Relaxed structures from a DFT study of Te on P's site in free-standing monolayer phosphorene

They can include metastable forms and reference structures, such as a clean host or a free molecule. Learned potentials proposed many of the starting structures, and made any amorphous part.

A slab (P143Te, net moment 1 μB), relaxed in rev-vdW-DF2:
144
Lattice="19.8523 0 0 0 27.2467 0 0 0 18" pbc="T T F"
P 0 26.768 7.525
P 1.664 25.347 7.639
P 18.188 25.347 7.639
P 8.272 2.672 7.733
P 11.581 2.672 7.733
P 9.926 4.166 7.739
P 4.958 7.187 7.742
P 8.27 7.194 7.731
P 11.582 7.194 7.731
P 14.894 7.187 7.742
P 0 8.669 7.747
P 3.297 8.673 7.737
P 6.612 8.685 7.718
P 9.926 8.687 7.716
P 13.24 8.684 7.718
P 16.555 8.673 7.737
P 1.652 11.73 7.702
P 4.96 11.732 7.696
P 8.271 11.734 7.692
P 11.582 11.734 7.692
P 14.893 11.732 7.697
P 18.2 11.73 7.702
P 0 13.224 7.688
P 3.305 13.225 7.686
P 6.615 13.227 7.682
P 9.926 13.227 7.681
P 13.238 13.227 7.682
P 16.547 13.225 7.686
P 1.653 16.281 7.666
P 4.96 16.28 7.667
P 8.271 16.28 7.665
P 11.581 16.28 7.665
P 14.892 16.28 7.667
P 18.199 16.281 7.666
P 0 17.774 7.659
P 3.306 17.775 7.661
P 6.615 17.773 7.662
P 9.926 17.774 7.661
P 13.237 17.773 7.662
P 16.546 17.775 7.661
P 1.654 20.835 7.657
P 4.956 20.827 7.665
P 8.267 20.824 7.658
P 11.585 20.824 7.658
P 14.896 20.827 7.665
P 18.198 20.835 7.657
P 0 22.326 7.666
P 3.308 22.327 7.67
P 6.612 22.32 7.665
P 9.926 22.314 7.662
P 13.24 22.32 7.665
P 16.544 22.327 7.67
P 4.946 25.405 7.703
P 8.271 25.361 7.676
P 11.582 25.361 7.676
P 14.907 25.405 7.704
P 3.282 26.894 7.741
P 6.626 26.868 7.709
P 9.926 26.856 7.687
P 13.226 26.868 7.709
P 16.57 26.894 7.741
P 4.97 2.649 7.774
P 14.882 2.648 7.775
P 3.285 4.105 7.818
P 16.567 4.105 7.819
P 6.61 4.159 7.754
P 13.243 4.159 7.755
P 1.649 7.173 7.772
P 18.203 7.173 7.772
P 1.637 2.596 7.922
P 18.215 2.596 7.923
P 0 4.101 7.873
P 6.665 0.355 9.846
P 9.926 0.371 9.821
P 13.187 0.356 9.846
P 8.29 1.867 9.849
P 11.562 1.867 9.849
P 6.616 9.48 9.837
P 9.926 9.48 9.835
P 13.236 9.48 9.837
P 1.655 10.975 9.838
P 4.963 10.974 9.829
P 8.271 10.973 9.823
P 11.581 10.973 9.823
P 14.889 10.974 9.829
P 18.198 10.975 9.838
P 0 14.02 9.808
P 3.307 14.02 9.806
P 6.616 14.018 9.802
P 9.926 14.018 9.801
P 13.236 14.018 9.802
P 16.546 14.02 9.806
P 1.653 15.513 9.798
P 4.962 15.512 9.796
P 8.271 15.511 9.793
P 11.581 15.511 9.793
P 14.891 15.512 9.796
P 18.199 15.513 9.798
P 0 18.557 9.787
P 3.304 18.556 9.787
P 6.616 18.552 9.787
P 9.926 18.555 9.784
P 13.236 18.552 9.787
P 16.548 18.556 9.787
P 1.652 20.05 9.786
P 4.962 20.046 9.789
P 8.27 20.046 9.783
P 11.583 20.046 9.783
P 14.891 20.046 9.789
P 18.2 20.05 9.786
P 0 23.092 9.81
P 3.306 23.091 9.807
P 6.614 23.087 9.793
P 9.926 23.077 9.79
P 13.238 23.087 9.793
P 16.546 23.09 9.807
P 1.648 24.581 9.779
P 4.962 24.583 9.813
P 8.275 24.573 9.796
P 11.578 24.573 9.797
P 14.89 24.583 9.813
P 18.204 24.58 9.779
P 3.365 0.37 9.907
P 16.487 0.369 9.907
P 5.025 1.842 9.887
P 14.827 1.842 9.887
P 3.324 4.948 9.929
P 6.622 4.941 9.878
P 9.926 4.94 9.866
P 13.23 4.941 9.879
P 16.529 4.949 9.93
P 1.665 6.438 9.917
P 4.973 6.441 9.876
P 8.275 6.436 9.863
P 11.577 6.435 9.863
P 14.879 6.441 9.876
P 18.187 6.439 9.917
P 0 9.483 9.861
P 3.309 9.482 9.852
P 16.544 9.482 9.853
P 0 4.952 9.969
P 1.851 2 10.097
P 18.001 1.998 10.098
Te 0.001 0.324 10.475

A slab (P143Te, charge -1), relaxed in rev-vdW-DF2:
144
Lattice="19.8523 0 0 0 27.2467 0 0 0 18" pbc="T T F"
P 0 26.778 7.444
P 0 17.783 7.638
P 3.3 17.782 7.648
P 16.553 17.782 7.648
P 0 22.335 7.632
P 1.641 25.344 7.648
P 18.211 25.344 7.648
P 8.269 2.665 7.737
P 11.583 2.665 7.737
P 9.926 4.157 7.741
P 4.954 7.178 7.729
P 8.268 7.188 7.72
P 11.585 7.188 7.72
P 14.898 7.178 7.729
P 0 8.656 7.732
P 3.291 8.66 7.723
P 6.608 8.676 7.705
P 9.926 8.679 7.702
P 13.244 8.676 7.704
P 16.561 8.66 7.722
P 1.649 11.729 7.684
P 4.955 11.732 7.679
P 8.268 11.734 7.676
P 11.584 11.734 7.676
P 14.898 11.732 7.679
P 18.203 11.729 7.683
P 0 13.225 7.665
P 3.3 13.224 7.666
P 6.61 13.225 7.666
P 9.926 13.226 7.666
P 13.242 13.226 7.666
P 16.552 13.224 7.665
P 1.649 16.288 7.659
P 4.952 16.288 7.66
P 8.268 16.286 7.657
P 11.585 16.286 7.657
P 14.9 16.288 7.659
P 18.203 16.288 7.659
P 6.61 17.778 7.655
P 9.926 17.777 7.657
P 13.242 17.778 7.655
P 1.646 20.843 7.664
P 4.942 20.837 7.672
P 8.263 20.827 7.66
P 11.589 20.827 7.66
P 14.91 20.837 7.671
P 18.206 20.843 7.664
P 3.295 22.338 7.657
P 6.605 22.321 7.67
P 9.926 22.314 7.665
P 13.247 22.321 7.67
P 16.558 22.338 7.657
P 4.935 25.407 7.707
P 8.268 25.359 7.683
P 11.584 25.359 7.683
P 14.918 25.407 7.707
P 3.263 26.888 7.743
P 6.621 26.862 7.717
P 9.926 26.852 7.696
P 13.231 26.862 7.717
P 16.589 26.888 7.742
P 4.964 2.632 7.783
P 14.889 2.632 7.783
P 3.271 4.077 7.823
P 6.601 4.145 7.758
P 13.251 4.145 7.758
P 16.582 4.077 7.823
P 1.646 7.158 7.758
P 18.207 7.158 7.757
P 1.626 2.562 7.92
P 18.227 2.562 7.92
P 0 4.074 7.869
P 9.926 0.369 9.829
P 3.305 9.477 9.841
P 6.613 9.478 9.823
P 9.926 9.479 9.818
P 13.24 9.478 9.822
P 16.548 9.477 9.84
P 1.652 10.97 9.826
P 4.958 10.97 9.814
P 8.269 10.969 9.806
P 11.584 10.969 9.806
P 14.895 10.97 9.814
P 18.2 10.97 9.826
P 0 14.019 9.795
P 3.302 14.02 9.793
P 6.612 14.018 9.787
P 9.926 14.017 9.786
P 13.241 14.018 9.787
P 16.551 14.02 9.792
P 1.65 15.513 9.799
P 4.957 15.51 9.789
P 8.269 15.508 9.782
P 11.584 15.508 9.782
P 14.896 15.51 9.789
P 18.202 15.513 9.798
P 0 18.561 9.782
P 3.296 18.56 9.783
P 6.609 18.554 9.782
P 9.926 18.555 9.78
P 13.243 18.554 9.781
P 16.557 18.56 9.783
P 4.954 20.047 9.796
P 8.267 20.044 9.782
P 11.586 20.044 9.782
P 14.898 20.047 9.795
P 1.647 20.055 9.809
P 18.205 20.055 9.809
P 0 23.096 9.808
P 3.289 23.099 9.805
P 6.606 23.089 9.797
P 9.926 23.074 9.794
P 13.246 23.089 9.797
P 16.564 23.099 9.804
P 1.635 24.592 9.821
P 4.951 24.583 9.816
P 8.272 24.568 9.802
P 11.58 24.568 9.802
P 14.901 24.583 9.815
P 18.218 24.592 9.82
P 6.663 0.349 9.854
P 13.19 0.349 9.854
P 3.353 0.354 9.913
P 16.5 0.354 9.913
P 5.015 1.825 9.897
P 14.837 1.826 9.897
P 8.286 1.862 9.853
P 11.566 1.862 9.853
P 3.32 4.938 9.934
P 6.618 4.939 9.877
P 9.926 4.939 9.864
P 13.234 4.939 9.877
P 16.533 4.938 9.933
P 1.661 6.426 9.912
P 4.965 6.434 9.867
P 8.272 6.432 9.854
P 11.58 6.433 9.854
P 14.888 6.434 9.866
P 18.191 6.426 9.912
P 0 9.478 9.851
P 0 4.937 9.974
P 1.846 1.988 10.111
P 18.006 1.989 10.111
Te 0 0.333 10.556
